Relaxed structures from a DFT study of CH2CNC adsorbed on Ru(10-15)

They can include metastable forms and reference structures, such as a clean host or a free molecule. Learned potentials proposed many of the starting structures, and made any amorphous part.

A slab (C3H2NRu80), relaxed in rev-vdW-DF2 with the first 40 atoms held:
86
Lattice="12.5651 0 0 -1.1695 10.7792 0 0 0 22.5" pbc="T T F"
Ru 6.883 0.747 6
Ru 6.591 3.442 6
Ru 6.299 6.136 6
Ru 6.006 8.831 6
Ru 0.308 0.034 6.134
Ru 0.016 2.728 6.134
Ru -0.276 5.423 6.134
Ru -0.569 8.118 6.134
Ru 4.544 1.856 6.804
Ru 4.252 4.551 6.804
Ru 3.96 7.246 6.804
Ru 3.667 9.941 6.804
Ru 10.535 1.143 6.937
Ru 10.242 3.838 6.937
Ru 9.95 6.533 6.937
Ru 9.657 9.227 6.937
Ru 2.498 0.271 7.607
Ru 2.205 2.966 7.607
Ru 1.913 5.661 7.607
Ru 1.621 8.355 7.607
Ru 8.196 2.252 7.741
Ru 7.903 4.947 7.741
Ru 7.611 7.642 7.741
Ru 7.318 10.337 7.741
Ru 0.159 1.381 8.411
Ru -0.134 4.075 8.411
Ru -0.426 6.77 8.411
Ru -0.718 9.465 8.411
Ru 6.149 0.667 8.544
Ru 5.857 3.362 8.544
Ru 5.564 6.057 8.544
Ru 5.272 8.752 8.544
Ru 10.385 2.49 9.214
Ru 10.092 5.185 9.214
Ru 9.8 7.88 9.214
Ru 9.508 10.574 9.214
Ru 3.81 1.777 9.348
Ru 3.518 4.471 9.348
Ru 3.225 7.166 9.348
Ru 2.933 9.861 9.348
Ru 8.333 0.912 10.002
Ru 8.05 3.597 10.01
Ru 7.762 6.296 10.01
Ru 7.471 8.992 10.021
Ru 1.768 0.188 10.111
Ru 1.475 2.889 10.117
Ru 1.185 5.583 10.11
Ru 0.892 8.277 10.117
Ru 6.002 2.017 10.794
Ru 5.706 4.719 10.795
Ru 5.413 7.398 10.799
Ru 5.128 10.101 10.797
Ru 11.671 3.989 10.94
Ru 11.385 6.681 10.933
Ru 11.093 9.389 10.938
Ru 11.99 1.294 10.957
Ru 3.928 0.424 11.634
Ru 3.634 3.126 11.642
Ru 3.348 5.82 11.635
Ru 3.054 8.505 11.641
Ru 9.34 5.093 11.744
Ru 9.047 7.796 11.74
Ru 8.779 10.445 11.737
Ru 9.655 2.458 11.781
Ru 1.624 1.543 12.314
Ru 1.304 4.242 12.334
Ru 0.986 6.931 12.319
Ru 0.713 9.612 12.331
Ru 7.232 3.545 12.475
Ru 6.97 6.208 12.475
Ru 6.656 8.872 12.475
Ru 7.496 0.811 12.588
Ru 11.995 2.67 13.126
Ru 11.597 5.357 13.094
Ru 11.311 8.016 13.089
C 9.38 1.022 13.236
Ru 5.302 1.947 13.23
Ru 5.015 4.636 13.231
Ru 4.729 7.325 13.236
Ru 4.425 10.013 13.232
Ru 11.093 10.727 13.178
N 10.108 0.727 14.299
C 11.324 1.336 14.536
C 12.276 0.611 15.314
H 0.626 1.108 15.633
H 10.75 10.567 15.944

A slab (C3H2NRu80), relaxed in rev-vdW-DF2 with the first 40 atoms held:
86
Lattice="12.5651 0 0 -1.1695 10.7792 0 0 0 22.5" pbc="T T F"
Ru 6.883 0.747 6
Ru 6.591 3.442 6
Ru 6.299 6.136 6
Ru 6.006 8.831 6
Ru 0.308 0.034 6.134
Ru 0.016 2.728 6.134
Ru -0.276 5.423 6.134
Ru -0.569 8.118 6.134
Ru 4.544 1.856 6.804
Ru 4.252 4.551 6.804
Ru 3.96 7.246 6.804
Ru 3.667 9.941 6.804
Ru 10.535 1.143 6.937
Ru 10.242 3.838 6.937
Ru 9.95 6.533 6.937
Ru 9.657 9.227 6.937
Ru 2.498 0.271 7.607
Ru 2.205 2.966 7.607
Ru 1.913 5.661 7.607
Ru 1.621 8.355 7.607
Ru 8.196 2.252 7.741
Ru 7.903 4.947 7.741
Ru 7.611 7.642 7.741
Ru 7.318 10.337 7.741
Ru 0.159 1.381 8.411
Ru -0.134 4.075 8.411
Ru -0.426 6.77 8.411
Ru -0.718 9.465 8.411
Ru 6.149 0.667 8.544
Ru 5.857 3.362 8.544
Ru 5.564 6.057 8.544
Ru 5.272 8.752 8.544
Ru 10.385 2.49 9.214
Ru 10.092 5.185 9.214
Ru 9.8 7.88 9.214
Ru 9.508 10.574 9.214
Ru 3.81 1.777 9.348
Ru 3.518 4.471 9.348
Ru 3.225 7.166 9.348
Ru 2.933 9.861 9.348
Ru 8.334 0.898 10.002
Ru 8.057 3.599 10.021
Ru 7.763 6.295 10.009
Ru 7.464 8.992 10.01
Ru 1.769 0.188 10.118
Ru 1.474 2.89 10.109
Ru 1.183 5.58 10.117
Ru 0.895 8.274 10.111
Ru 6.002 2.013 10.798
Ru 5.707 4.717 10.795
Ru 5.412 7.395 10.799
Ru 5.13 10.098 10.793
Ru 11.68 3.987 10.938
Ru 11.383 6.696 10.933
Ru 11.085 9.386 10.94
Ru 11.988 1.308 10.957
Ru 3.928 0.425 11.637
Ru 3.638 3.127 11.64
Ru 3.345 5.82 11.638
Ru 3.054 8.503 11.638
Ru 9.646 2.459 11.738
Ru 9.338 5.106 11.741
Ru 9.046 7.808 11.743
Ru 8.788 10.448 11.782
Ru 1.624 1.538 12.314
Ru 1.296 4.235 12.332
Ru 0.988 6.915 12.319
Ru 0.723 9.606 12.334
Ru 7.234 3.543 12.475
Ru 6.97 6.212 12.473
Ru 6.655 8.87 12.477
Ru 7.493 0.819 12.588
Ru 11.597 5.375 13.088
Ru 11.308 8.033 13.095
Ru 11.121 10.745 13.125
C 9.379 1.01 13.236
Ru 5.299 1.949 13.232
Ru 11.966 2.68 13.178
Ru 5.017 4.642 13.231
Ru 4.728 7.325 13.236
Ru 4.425 10.016 13.229
N 10.024 1.454 14.301
C 11.344 1.122 14.534
C 12.118 2.033 15.313
H 0.554 1.744 15.631
H 11.594 2.759 15.947

A slab (C3H2NRu80), relaxed in rev-vdW-DF2 with the first 40 atoms held:
86
Lattice="12.5651 0 0 -1.1695 10.7792 0 0 0 22.5" pbc="T T F"
Ru 6.883 0.747 6
Ru 6.591 3.442 6
Ru 6.299 6.136 6
Ru 6.006 8.831 6
Ru 0.308 0.034 6.134
Ru 0.016 2.728 6.134
Ru -0.276 5.423 6.134
Ru -0.569 8.118 6.134
Ru 4.544 1.856 6.804
Ru 4.252 4.551 6.804
Ru 3.96 7.246 6.804
Ru 3.667 9.941 6.804
Ru 10.535 1.143 6.937
Ru 10.242 3.838 6.937
Ru 9.95 6.533 6.937
Ru 9.657 9.227 6.937
Ru 2.498 0.271 7.607
Ru 2.205 2.966 7.607
Ru 1.913 5.661 7.607
Ru 1.621 8.355 7.607
Ru 8.196 2.252 7.741
Ru 7.903 4.947 7.741
Ru 7.611 7.642 7.741
Ru 7.318 10.337 7.741
Ru 0.159 1.381 8.411
Ru -0.134 4.075 8.411
Ru -0.426 6.77 8.411
Ru -0.718 9.465 8.411
Ru 6.149 0.667 8.544
Ru 5.857 3.362 8.544
Ru 5.564 6.057 8.544
Ru 5.272 8.752 8.544
Ru 10.385 2.49 9.214
Ru 10.092 5.185 9.214
Ru 9.8 7.88 9.214
Ru 9.508 10.574 9.214
Ru 3.81 1.777 9.348
Ru 3.518 4.471 9.348
Ru 3.225 7.166 9.348
Ru 2.933 9.861 9.348
Ru 8.347 0.905 10.006
Ru 8.052 3.596 10.012
Ru 7.764 6.302 10.009
Ru 7.474 8.989 10.004
Ru 1.772 0.189 10.117
Ru 1.456 2.883 10.108
Ru 1.187 5.581 10.119
Ru 0.893 8.275 10.118
Ru 5.994 2.022 10.795
Ru 5.707 4.718 10.784
Ru 5.412 7.404 10.796
Ru 5.12 10.107 10.797
Ru 11.972 1.301 10.928
Ru 11.68 3.991 10.934
Ru 11.384 6.691 10.932
Ru 11.092 9.382 10.932
Ru 3.938 0.421 11.646
Ru 3.67 3.126 11.626
Ru 3.358 5.827 11.63
Ru 9.318 5.105 11.743
Ru 9.045 7.797 11.742
Ru 3.049 8.506 11.66
Ru 8.743 10.485 11.744
Ru 9.596 2.406 11.768
Ru 0.987 6.914 12.331
Ru 0.7 9.621 12.33
Ru 1.546 1.468 12.409
Ru 1.249 4.275 12.409
Ru 7.551 0.833 12.48
Ru 7.284 3.523 12.46
Ru 6.979 6.22 12.471
Ru 6.682 8.914 12.462
Ru 11.766 2.638 13.082
Ru 11.572 5.35 13.076
Ru 11.31 8.042 13.078
Ru 10.99 10.731 13.073
Ru 4.753 7.349 13.236
Ru 4.449 10.022 13.233
Ru 5.329 1.857 13.302
Ru 5.014 4.712 13.297
C 2.516 2.966 13.381
N 3.103 3.12 14.544
C 4.473 3.168 14.664
C 5.144 4.138 15.455
H 6.184 3.976 15.739
H 4.553 4.78 16.116

A slab (C3H2NRu80), relaxed in rev-vdW-DF2 with the first 40 atoms held:
86
Lattice="12.5651 0 0 -1.1695 10.7792 0 0 0 22.5" pbc="T T F"
Ru 6.883 0.747 6
Ru 6.591 3.442 6
Ru 6.299 6.136 6
Ru 6.006 8.831 6
Ru 0.308 0.034 6.134
Ru 0.016 2.728 6.134
Ru -0.276 5.423 6.134
Ru -0.569 8.118 6.134
Ru 4.544 1.856 6.804
Ru 4.252 4.551 6.804
Ru 3.96 7.246 6.804
Ru 3.667 9.941 6.804
Ru 10.535 1.143 6.937
Ru 10.242 3.838 6.937
Ru 9.95 6.533 6.937
Ru 9.657 9.227 6.937
Ru 2.498 0.271 7.607
Ru 2.205 2.966 7.607
Ru 1.913 5.661 7.607
Ru 1.621 8.355 7.607
Ru 8.196 2.252 7.741
Ru 7.903 4.947 7.741
Ru 7.611 7.642 7.741
Ru 7.318 10.337 7.741
Ru 0.159 1.381 8.411
Ru -0.134 4.075 8.411
Ru -0.426 6.77 8.411
Ru -0.718 9.465 8.411
Ru 6.149 0.667 8.544
Ru 5.857 3.362 8.544
Ru 5.564 6.057 8.544
Ru 5.272 8.752 8.544
Ru 10.385 2.49 9.214
Ru 10.092 5.185 9.214
Ru 9.8 7.88 9.214
Ru 9.508 10.574 9.214
Ru 3.81 1.777 9.348
Ru 3.518 4.471 9.348
Ru 3.225 7.166 9.348
Ru 2.933 9.861 9.348
Ru 8.351 0.911 10.014
Ru 8.051 3.601 10.006
Ru 7.75 6.295 10.008
Ru 7.444 8.971 10.012
Ru 1.767 0.187 10.116
Ru 1.474 2.887 10.112
Ru 1.188 5.577 10.108
Ru 0.893 8.275 10.122
Ru 6 2.024 10.799
Ru 5.712 4.708 10.801
Ru 5.401 7.387 10.772
Ru 5.131 10.101 10.802
Ru 11.973 1.304 10.94
Ru 11.672 4.003 10.938
Ru 11.399 6.697 10.942
Ru 11.104 9.4 10.926
Ru 3.919 0.438 11.638
Ru 3.638 3.125 11.644
Ru 3.348 5.814 11.648
Ru 9.638 2.432 11.724
Ru 9.335 5.1 11.734
Ru 3.048 8.521 11.651
Ru 8.743 10.502 11.718
Ru 9.045 7.77 11.799
Ru 1.579 1.532 12.328
Ru 1.272 4.234 12.323
Ru 1.065 6.894 12.318
Ru 0.693 9.624 12.342
Ru 7.559 0.848 12.514
Ru 7.257 3.538 12.472
Ru 6.953 6.215 12.476
Ru 6.629 8.934 12.558
Ru 12.188 0.011 13.124
Ru 11.907 2.676 13.086
Ru 11.618 5.365 13.089
Ru 11.341 8.023 13.118
Ru 5.279 1.972 13.234
Ru 5.019 4.644 13.23
Ru 4.717 7.337 13.225
Ru 4.359 10.019 13.243
C 9.601 8.918 13.373
N 9.055 10.012 13.927
C 7.635 10.136 13.912
C 8.186 0.45 14.595
H 8.83 1.206 15.064
H 7.273 0.228 15.163

A slab (C3H2NRu80), relaxed in rev-vdW-DF2 with the first 40 atoms held:
86
Lattice="12.5651 0 0 -1.1695 10.7792 0 0 0 22.5" pbc="T T F"
Ru 6.883 0.747 6
Ru 6.591 3.442 6
Ru 6.299 6.136 6
Ru 6.006 8.831 6
Ru 0.308 0.034 6.134
Ru 0.016 2.728 6.134
Ru -0.276 5.423 6.134
Ru -0.569 8.118 6.134
Ru 4.544 1.856 6.804
Ru 4.252 4.551 6.804
Ru 3.96 7.246 6.804
Ru 3.667 9.941 6.804
Ru 10.535 1.143 6.937
Ru 10.242 3.838 6.937
Ru 9.95 6.533 6.937
Ru 9.657 9.227 6.937
Ru 2.498 0.271 7.607
Ru 2.205 2.966 7.607
Ru 1.913 5.661 7.607
Ru 1.621 8.355 7.607
Ru 8.196 2.252 7.741
Ru 7.903 4.947 7.741
Ru 7.611 7.642 7.741
Ru 7.318 10.337 7.741
Ru 0.159 1.381 8.411
Ru -0.134 4.075 8.411
Ru -0.426 6.77 8.411
Ru -0.718 9.465 8.411
Ru 6.149 0.667 8.544
Ru 5.857 3.362 8.544
Ru 5.564 6.057 8.544
Ru 5.272 8.752 8.544
Ru 10.385 2.49 9.214
Ru 10.092 5.185 9.214
Ru 9.8 7.88 9.214
Ru 9.508 10.574 9.214
Ru 3.81 1.777 9.348
Ru 3.518 4.471 9.348
Ru 3.225 7.166 9.348
Ru 2.933 9.861 9.348
Ru 8.35 0.903 9.995
Ru 8.05 3.607 10.009
Ru 7.761 6.304 10
Ru 7.462 8.993 10.022
Ru 1.771 0.191 10.127
Ru 1.477 2.88 10.119
Ru 1.181 5.565 10.087
Ru 0.889 8.264 10.111
Ru 6.008 2.012 10.793
Ru 5.71 4.721 10.797
Ru 5.408 7.397 10.815
Ru 5.119 10.114 10.806
Ru 11.966 1.303 10.931
Ru 11.68 3.987 10.926
Ru 11.377 6.686 10.919
Ru 11.096 9.394 10.932
Ru 3.913 0.438 11.638
Ru 3.046 8.511 11.639
Ru 9.62 2.408 11.746
Ru 3.637 3.127 11.652
Ru 3.318 5.82 11.653
Ru 8.746 10.496 11.744
Ru 9.323 5.109 11.752
Ru 9.026 7.808 11.751
Ru 1.567 1.543 12.328
Ru 1.281 4.223 12.322
Ru 0.698 9.626 12.346
Ru 0.936 6.904 12.357
Ru 7.623 0.869 12.457
Ru 7.252 3.52 12.474
Ru 7.021 6.193 12.47
Ru 6.663 8.911 12.488
Ru 11.886 2.651 13.08
Ru 11.551 5.292 13.072
Ru 11.219 8.039 13.1
Ru 10.975 10.771 13.084
Ru 5.328 1.926 13.222
Ru 5.024 4.675 13.225
Ru 4.695 7.31 13.279
Ru 4.415 10.086 13.269
C 3.161 8.604 13.765
C 0.999 7.835 14.2
N 2.073 8.58 14.523
C -0.243 7.857 14.951
H -0.58 6.871 15.317
H -0.352 8.644 15.713
